Relaxed structures from a DFT study of Pt on Ge's site at the perfect screw dislocation in Ge (Fd-3m)

They can include metastable forms and reference structures, such as a clean host or a free molecule. Learned potentials proposed many of the starting structures, and made any amorphous part.

The defect in the dipole's cell (Ge575Pt), relaxed in r2SCAN:
576
Lattice="21.2816 -19.7002 2.0054 20.7081 19.7002 -2.014 0 0 16.0607" pbc="T T T"
Ge 30.175 10.249 -1.001
Ge 27.844 9.469 -0.772
Ge 13.867 6.907 -0.665
Ge 13.871 9.368 -0.734
Ge 25.529 6.187 -0.564
Ge 16.189 10.208 -0.587
Ge 23.177 10.285 -0.567
Ge 16.185 12.669 -0.552
Ge 25.487 13.588 -0.605
Ge 18.557 6.139 -0.492
Ge 20.872 6.982 -0.481
Ge 20.859 9.442 -0.524
Ge 23.166 12.747 -0.512
Ge 18.5 13.509 -0.471
Ge 18.591 3.681 -0.347
Ge 18.472 15.968 -0.331
Ge 20.778 16.822 -0.307
Ge 14.192 -0.473 0.047
Ge 33.698 0.336 0.01
Ge 16.451 0.38 -0.037
Ge 40.794 0.404 0.011
Ge 20.704 19.277 -0.047
Ge 5.834 0.471 0.088
Ge 25.758 -3.665 0.398
Ge 14.116 -2.937 0.372
Ge 30.256 0.455 0.417
Ge 5.713 2.921 0.375
Ge 36.072 3.631 0.418
Ge 28.083 -2.825 0.545
Ge 33.745 2.793 0.583
Ge 8.047 3.672 0.628
Ge 11.827 -6.295 0.749
Ge 11.837 -3.875 0.669
Ge 8.046 6.154 0.728
Ge 30.467 -6.949 0.855
Ge 31.357 6.968 0.884
Ge 10.36 9.429 0.998
Ge 31.358 9.431 0.957
Ge 9.473 -6.988 1.087
Ge 10.361 6.959 1.082
Ge 32.769 -6.104 1.184
Ge 29.014 6.238 1.197
Ge 12.692 10.218 1.214
Ge 32.748 -3.589 1.255
Ge 29.011 3.801 1.271
Ge 26.679 10.285 1.284
Ge 26.675 12.755 1.349
Ge 7.062 -2.775 1.442
Ge 12.755 2.799 1.401
Ge 15.053 6.107 1.39
Ge 17.363 9.402 1.437
Ge 24.352 9.469 1.422
Ge 15.009 13.493 1.44
Ge 15.073 3.646 1.545
Ge 22.046 6.167 1.534
Ge 17.373 6.943 1.488
Ge 24.362 7.008 1.454
Ge 19.68 10.244 1.482
Ge 19.668 12.702 1.53
Ge 21.981 13.546 1.52
Ge 4.748 -3.643 1.567
Ge 35.094 -2.916 1.591
Ge 26.721 2.909 1.582
Ge 10.754 -0.567 1.675
Ge 19.766 2.857 1.696
Ge 22.074 3.706 1.671
Ge 21.947 16.003 1.668
Ge 34.983 -0.464 1.939
Ge 26.697 0.447 1.901
Ge 17.546 -0.452 2.032
Ge 24.422 -0.402 1.977
Ge 2.281 0.437 1.994
Ge 12.972 0.371 1.962
Ge 19.849 0.403 1.975
Ge 37.306 0.386 2.011
Ge 6.97 -0.341 2.119
Ge 20.033 -16.841 2.283
Ge 22.341 -15.986 2.302
Ge 22.243 -3.697 2.295
Ge 17.598 -2.909 2.274
Ge 24.553 -2.846 2.338
Ge 22.319 -13.527 2.436
Ge 19.958 -6.999 2.436
Ge 22.275 -6.155 2.444
Ge 15.289 -3.754 2.382
Ge 37.258 2.833 2.372
Ge 4.541 3.739 2.389
Ge 17.656 -12.765 2.483
Ge 24.635 -12.685 2.51
Ge 17.648 -10.301 2.531
Ge 24.635 -10.224 2.542
Ge 19.968 -9.46 2.484
Ge 15.302 -6.211 2.523
Ge 15.332 -13.599 2.579
Ge 26.96 -6.92 2.614
Ge 10.624 -2.892 2.616
Ge 12.985 -9.497 2.74
Ge 26.953 -9.378 2.68
Ge 12.989 -7.046 2.744
Ge 29.322 -3.647 2.683
Ge 32.547 3.669 2.698
Ge 29.298 -6.121 2.806
Ge 9.2 3.007 2.762
Ge 32.547 6.132 2.823
Ge 9.101 0.597 3.049
Ge 30.121 0.61 3.03
Ge 30.175 10.265 3.021
Ge 33.971 -7.018 3.202
Ge 8.299 -6.131 3.165
Ge 30.198 3.022 3.238
Ge 11.549 6.117 3.162
Ge 8.314 -3.655 3.285
Ge 31.632 -2.864 3.338
Ge 11.553 3.645 3.309
Ge 13.872 6.939 3.349
Ge 27.854 7 3.271
Ge 13.863 9.407 3.277
Ge 27.849 9.466 3.264
Ge 16.189 10.218 3.426
Ge 23.173 10.276 3.446
Ge 25.483 13.575 3.398
Ge 18.549 6.131 3.52
Ge 25.529 6.194 3.457
Ge 20.866 6.976 3.53
Ge 20.855 9.436 3.488
Ge 16.178 12.677 3.461
Ge 23.163 12.737 3.499
Ge 18.494 13.518 3.544
Ge 36.276 -3.749 3.59
Ge 3.542 -2.839 3.636
Ge 16.266 2.82 3.613
Ge 25.55 3.736 3.585
Ge 38.585 -2.907 3.699
Ge 23.244 2.89 3.7
Ge 18.579 3.671 3.663
Ge 18.467 15.977 3.688
Ge 20.773 16.827 3.713
Ge 27.98 -0.339 3.893
Ge 38.532 -0.451 3.959
Ge 3.372 -0.395 3.991
Ge 21.021 -0.421 4.008
Ge 16.312 0.373 3.984
Ge 23.311 0.436 3.971
Ge 40.833 0.403 4.004
Ge 20.69 19.28 4.002
Ge 13.992 -0.489 4.097
Ge 33.976 0.382 4.067
Ge 5.632 0.457 4.07
Ge 23.517 -16.809 4.281
Ge 18.864 -16.023 4.329
Ge 18.768 -3.729 4.298
Ge 21.076 -2.876 4.271
Ge 18.793 -6.187 4.438
Ge 25.749 -3.642 4.414
Ge 14.113 -2.937 4.387
Ge 31.768 -0.567 4.361
Ge 5.71 2.92 4.393
Ge 36.068 3.651 4.445
Ge 18.835 -13.563 4.469
Ge 25.806 -13.504 4.52
Ge 21.151 -12.719 4.455
Ge 21.143 -10.258 4.494
Ge 23.462 -9.416 4.534
Ge 16.478 -7.026 4.518
Ge 23.456 -6.954 4.479
Ge 28.066 -2.781 4.531
Ge 14.169 -12.778 4.638
Ge 16.483 -9.485 4.555
Ge 25.775 -6.109 4.574
Ge 11.78 -3.687 4.645
Ge 33.749 2.811 4.601
Ge 28.128 -12.688 4.692
Ge 14.167 -10.323 4.698
Ge 28.13 -10.23 4.704
Ge 7.99 3.858 4.684
Ge 11.781 -6.167 4.751
Ge 8 6.277 4.76
Ge 30.468 -6.986 4.881
Ge 31.355 6.962 4.897
Ge 30.459 -9.447 4.956
Ge 10.364 9.425 5.017
Ge 31.357 9.426 4.969
Ge 9.466 -6.968 5.113
Ge 10.356 6.966 5.093
Ge 32.822 -6.292 5.211
Ge 29.038 6.166 5.248
Ge 32.834 -3.872 5.279
Ge 12.696 10.203 5.266
Ge 26.663 10.306 5.295
Ge 7.071 -2.817 5.424
Ge 12.765 2.762 5.448
Ge 29.035 3.695 5.353
Ge 15.049 6.098 5.402
Ge 24.346 9.469 5.438
Ge 26.659 12.764 5.366
Ge 22.038 6.17 5.547
Ge 17.372 6.939 5.503
Ge 24.353 7.009 5.47
Ge 17.361 9.402 5.451
Ge 19.682 10.243 5.496
Ge 19.669 12.705 5.542
Ge 15.014 13.484 5.467
Ge 21.987 13.549 5.534
Ge 4.752 -3.663 5.569
Ge 35.11 -2.937 5.605
Ge 26.71 2.92 5.605
Ge 15.081 3.628 5.564
Ge 9.067 0.55 5.692
Ge 19.758 2.859 5.706
Ge 22.065 3.711 5.682
Ge 21.954 16.01 5.681
Ge 26.818 0.47 5.898
Ge 17.543 -0.455 5.994
Ge 35.188 -0.477 5.969
Ge 6.85 -0.389 5.984
Ge 24.506 -0.39 6
Ge 19.828 0.403 5.958
Ge 37.443 0.377 6.033
Ge 12.856 0.327 6.126
Ge 2.283 0.434 6.064
Ge 20.045 -16.844 6.295
Ge 22.351 -15.995 6.314
Ge 22.248 -3.689 6.316
Ge 17.59 -2.909 6.279
Ge 22.326 -13.535 6.45
Ge 15.285 -3.758 6.4
Ge 24.56 -2.837 6.364
Ge 37.277 2.822 6.377
Ge 4.538 3.737 6.403
Ge 17.66 -12.752 6.502
Ge 24.641 -12.693 6.525
Ge 17.653 -10.292 6.549
Ge 19.97 -9.452 6.503
Ge 19.962 -6.993 6.457
Ge 15.303 -6.216 6.53
Ge 22.278 -6.149 6.462
Ge 15.342 -13.589 6.608
Ge 24.632 -10.235 6.556
Ge 26.949 -6.955 6.621
Ge 9.2 2.874 6.63
Ge 12.98 -9.492 6.725
Ge 26.958 -9.42 6.688
Ge 12.98 -7.032 6.708
Ge 29.268 -3.669 6.663
Ge 32.507 3.642 6.727
Ge 29.273 -6.139 6.811
Ge 10.627 -3.021 6.779
Ge 32.524 6.117 6.84
Ge 31.722 -0.626 6.968
Ge 30.173 10.256 7.034
Ge 10.726 -0.611 7.062
Ge 8.278 -6.127 7.192
Ge 31.622 -3.039 7.204
Ge 11.529 6.109 7.172
Ge 33.981 -7.045 7.278
Ge 8.275 -3.657 7.335
Ge 11.512 3.636 7.295
Ge 27.833 7.037 7.256
Ge 13.871 9.366 7.298
Ge 27.838 9.485 7.261
Ge 30.192 2.881 7.366
Ge 13.867 6.907 7.366
Ge 16.188 10.208 7.444
Ge 25.489 13.584 7.425
Ge 18.557 6.139 7.538
Ge 25.523 6.196 7.468
Ge 20.873 6.981 7.549
Ge 20.859 9.442 7.506
Ge 23.178 10.283 7.464
Ge 16.183 12.669 7.481
Ge 23.166 12.745 7.518
Ge 36.278 -3.759 7.607
Ge 3.561 -2.843 7.644
Ge 16.285 2.829 7.639
Ge 25.535 3.74 7.607
Ge 18.498 13.51 7.562
Ge 38.581 -2.91 7.725
Ge 23.229 2.893 7.71
Ge 18.593 3.681 7.684
Ge 18.468 15.969 7.703
Ge 20.774 16.822 7.727
Ge 33.844 0.315 7.913
Ge 23.274 0.436 7.95
Ge 38.527 -0.458 8.029
Ge 3.507 -0.395 8.02
Ge 20.978 -0.421 8.004
Ge 27.839 -0.394 8.02
Ge 16.456 0.383 7.993
Ge 40.806 0.403 8.048
Ge 20.692 19.276 8.001
Ge 14.196 -0.471 8.077
Ge 5.829 0.469 8.123
Ge 23.512 -16.808 8.309
Ge 18.872 -16.021 8.339
Ge 18.757 -3.725 8.31
Ge 21.062 -2.875 8.282
Ge 30.05 0.558 8.289
Ge 25.747 -3.668 8.429
Ge 14.118 -2.935 8.403
Ge 5.711 2.919 8.408
Ge 36.068 3.623 8.442
Ge 18.841 -13.563 8.48
Ge 25.808 -13.505 8.545
Ge 21.154 -12.721 8.466
Ge 21.143 -10.263 8.508
Ge 23.46 -9.422 8.547
Ge 16.467 -7.028 8.536
Ge 23.451 -6.963 8.494
Ge 18.782 -6.185 8.452
Ge 16.474 -9.487 8.572
Ge 25.77 -6.13 8.585
Ge 28.064 -2.825 8.57
Ge 33.755 2.754 8.571
Ge 14.149 -12.772 8.654
Ge 14.147 -10.304 8.712
Ge 28.124 -10.217 8.749
Ge 11.838 -3.873 8.7
Ge 8.045 3.669 8.66
Ge 28.121 -12.669 8.759
Ge 11.828 -6.293 8.781
Ge 8.044 6.149 8.76
Ge 30.46 -6.98 8.889
Ge 31.352 6.97 8.918
Ge 30.461 -9.444 8.972
Ge 10.358 9.421 9.033
Ge 31.36 9.432 8.988
Ge 9.474 -6.984 9.119
Ge 10.359 6.953 9.116
Ge 32.783 -6.196 9.232
Ge 28.999 6.273 9.244
Ge 32.784 -3.733 9.309
Ge 28.991 3.853 9.321
Ge 12.694 10.196 9.261
Ge 26.679 10.288 9.322
Ge 12.756 2.8 9.432
Ge 15.053 6.109 9.423
Ge 26.675 12.757 9.383
Ge 7.062 -2.776 9.473
Ge 17.374 6.943 9.519
Ge 24.362 7.01 9.49
Ge 17.363 9.403 9.469
Ge 24.352 9.47 9.455
Ge 19.681 10.243 9.514
Ge 15.007 13.487 9.477
Ge 4.747 -3.645 9.597
Ge 35.099 -2.938 9.613
Ge 26.71 2.919 9.611
Ge 15.074 3.647 9.577
Ge 22.046 6.167 9.567
Ge 19.668 12.702 9.561
Ge 21.982 13.545 9.552
Ge 10.756 -0.566 9.705
Ge 19.767 2.858 9.73
Ge 22.074 3.707 9.707
Ge 21.946 16.002 9.7
Ge 34.967 -0.492 9.945
Ge 26.624 0.457 9.933
Ge 24.37 -0.398 10.014
Ge 2.272 0.435 10.035
Ge 12.974 0.372 9.992
Ge 19.851 0.404 10.013
Ge 37.285 0.368 10.036
Ge 17.547 -0.451 10.066
Ge 6.97 -0.341 10.151
Ge 20.036 -16.842 10.316
Ge 22.342 -15.987 10.334
Ge 22.234 -3.7 10.325
Ge 17.598 -2.909 10.306
Ge 15.29 -3.753 10.413
Ge 24.537 -2.844 10.364
Ge 37.249 2.818 10.398
Ge 4.539 3.737 10.422
Ge 22.318 -13.529 10.467
Ge 17.655 -12.766 10.513
Ge 24.632 -12.69 10.541
Ge 19.966 -9.461 10.515
Ge 19.955 -7.001 10.468
Ge 22.269 -6.157 10.475
Ge 15.334 -13.608 10.607
Ge 17.648 -10.304 10.562
Ge 24.63 -10.23 10.572
Ge 26.949 -6.934 10.641
Ge 15.303 -6.211 10.555
Ge 10.626 -2.891 10.646
Ge 26.946 -9.389 10.71
Ge 29.302 -3.675 10.694
Ge 32.547 3.633 10.704
Ge 12.986 -9.496 10.771
Ge 12.99 -7.045 10.775
Ge 29.283 -6.14 10.829
Ge 9.2 3.007 10.793
Ge 32.546 6.104 10.842
Ge 30.109 0.565 10.895
Ge 9.102 0.597 11.079
Ge 30.177 10.265 11.053
Ge 8.299 -6.129 11.198
Ge 30.201 2.973 11.229
Ge 11.55 6.116 11.195
Ge 33.976 -7.049 11.256
Ge 8.315 -3.654 11.317
Ge 31.621 -2.934 11.295
Ge 11.553 3.644 11.342
Ge 27.854 7.008 11.322
Ge 13.864 9.402 11.321
Ge 27.849 9.471 11.307
Ge 13.873 6.935 11.388
Ge 25.484 13.575 11.431
Ge 25.53 6.195 11.494
Ge 20.855 9.435 11.519
Ge 16.19 10.217 11.46
Ge 23.174 10.276 11.478
Ge 16.178 12.676 11.495
Ge 23.165 12.736 11.53
Ge 36.269 -3.754 11.621
Ge 16.267 2.82 11.645
Ge 25.555 3.736 11.622
Ge 18.549 6.131 11.552
Ge 20.866 6.976 11.562
Ge 18.494 13.517 11.577
Ge 38.574 -2.91 11.735
Ge 3.542 -2.841 11.668
Ge 23.248 2.89 11.738
Ge 18.58 3.671 11.696
Ge 18.463 15.977 11.72
Ge 20.77 16.825 11.745
Ge 27.978 -0.332 11.866
Ge 38.474 -0.457 12.014
Ge 3.374 -0.396 12.024
Ge 16.314 0.373 12.018
Ge 23.31 0.437 12.026
Ge 20.683 19.279 12.031
Ge 13.993 -0.488 12.129
Ge 21.021 -0.42 12.054
Ge 33.865 0.324 12.063
Ge 40.793 0.397 12.052
Ge 5.633 0.458 12.102
Ge 23.515 -16.811 12.315
Ge 18.768 -3.73 12.331
Ge 21.075 -2.876 12.305
Ge 31.653 -0.679 12.293
Ge 18.854 -16.031 12.358
Ge 25.743 -3.64 12.431
Ge 14.114 -2.937 12.418
Ge 5.71 2.921 12.424
Ge 18.83 -13.57 12.498
Ge 21.147 -12.722 12.485
Ge 21.141 -10.261 12.525
Ge 16.477 -7.029 12.549
Ge 23.454 -6.955 12.508
Ge 18.792 -6.188 12.469
Ge 28.053 -2.767 12.529
Ge 36.049 3.631 12.468
Ge 25.805 -13.505 12.552
Ge 16.48 -9.489 12.585
Ge 23.46 -9.417 12.564
Ge 25.774 -6.106 12.599
Ge 33.732 2.772 12.618
Ge 14.164 -12.788 12.663
Ge 28.126 -12.689 12.724
Ge 14.165 -10.332 12.728
Ge 28.127 -10.232 12.734
Ge 11.781 -3.687 12.676
Ge 7.99 3.859 12.715
Ge 11.782 -6.166 12.782
Ge 8.002 6.279 12.79
Ge 30.46 -6.987 12.908
Ge 31.362 6.947 12.919
Ge 30.455 -9.448 12.989
Ge 10.364 9.432 13.049
Ge 31.359 9.415 12.995
Ge 9.467 -6.968 13.145
Ge 10.357 6.969 13.125
Ge 32.807 -6.292 13.25
Ge 32.809 -3.866 13.283
Ge 29.056 6.126 13.276
Ge 12.692 10.218 13.304
Ge 26.663 10.308 13.333
Ge 29.07 3.637 13.371
Ge 15.051 6.094 13.436
Ge 26.659 12.766 13.401
Ge 7.073 -2.817 13.454
Ge 12.764 2.761 13.479
Ge 17.372 6.938 13.535
Ge 24.353 7.008 13.503
Ge 17.363 9.4 13.482
Ge 24.347 9.468 13.471
Ge 19.683 10.243 13.527
Ge 15.013 13.489 13.5
Ge 4.754 -3.664 13.6
Ge 35.088 -2.949 13.632
Ge 26.732 2.908 13.635
Ge 15.081 3.625 13.596
Ge 22.038 6.17 13.58
Ge 19.672 12.704 13.572
Ge 21.989 13.549 13.563
Ge 9.07 0.55 13.721
Ge 19.76 2.858 13.74
Ge 22.067 3.711 13.716
Ge 21.957 16.01 13.71
Ge 26.892 0.462 13.931
Ge 17.543 -0.456 14.03
Ge 35.027 -0.501 14.032
Ge 6.854 -0.389 14.014
Ge 24.555 -0.388 14.039
Ge 19.828 0.403 13.999
Ge 2.279 0.435 14.094
Ge 37.333 0.359 14.095
Ge 12.854 0.326 14.157
Ge 20.034 -16.846 14.327
Ge 22.345 -15.996 14.345
Ge 22.256 -3.687 14.346
Ge 17.59 -2.91 14.312
Ge 15.285 -3.759 14.431
Ge 24.571 -2.837 14.392
Ge 37.252 2.813 14.408
Ge 4.539 3.742 14.433
Ge 22.325 -13.534 14.48
Ge 17.652 -12.761 14.53
Ge 19.968 -9.455 14.533
Ge 19.962 -6.994 14.487
Ge 22.279 -6.148 14.492
Ge 15.333 -13.604 14.633
Ge 24.643 -12.688 14.556
Ge 17.649 -10.298 14.579
Ge 24.638 -10.225 14.586
Ge 26.963 -6.929 14.648
Ge 15.302 -6.217 14.561
Ge 26.967 -9.403 14.717
Ge 12.98 -7.036 14.738
Ge 29.268 -3.605 14.659
Ge 9.201 2.874 14.66
Ge 12.98 -9.496 14.754
Ge 29.295 -6.099 14.838
Ge 10.627 -3.021 14.809
Pt 31.741 -0.438 14.823
Ge 32.536 3.646 14.752
Ge 32.533 6.118 14.87
Ge 31.609 -2.835 15.141
Ge 10.725 -0.611 15.093
Ge 8.278 -6.127 15.222
Ge 11.53 6.11 15.202
Ge 33.972 -7.021 15.316
Ge 11.513 3.636 15.325
Ge 27.844 7.014 15.276
Ge 8.276 -3.657 15.365
Ge 30.262 2.798 15.375
Ge 36.264 -3.753 15.639
Ge 25.549 3.73 15.634
Ge 3.563 -2.842 15.672
Ge 16.285 2.827 15.669
Ge 23.239 2.889 15.74
Ge 38.572 -2.912 15.757
Ge 3.514 -0.393 16.044
Ge 20.997 -0.421 16.037
Ge 23.304 0.433 15.981
Ge 38.505 -0.458 16.051
Ge 27.975 -0.396 16.061
Ge 23.512 -16.806 16.338
Ge 18.761 -3.724 16.341
Ge 21.069 -2.875 16.313
Ge 18.856 -16.031 16.37
Ge 18.832 -13.57 16.51
Ge 21.149 -12.725 16.496
Ge 21.142 -10.264 16.537
Ge 23.455 -6.961 16.523
Ge 18.784 -6.184 16.483
Ge 25.811 -13.498 16.575
Ge 16.475 -9.486 16.601
Ge 23.461 -9.421 16.578
Ge 16.469 -7.027 16.566
Ge 25.778 -6.126 16.617
Ge 14.153 -12.77 16.68
Ge 14.149 -10.303 16.741
Ge 28.125 -12.659 16.788
Ge 28.13 -10.202 16.779
Ge 30.467 -9.424 17
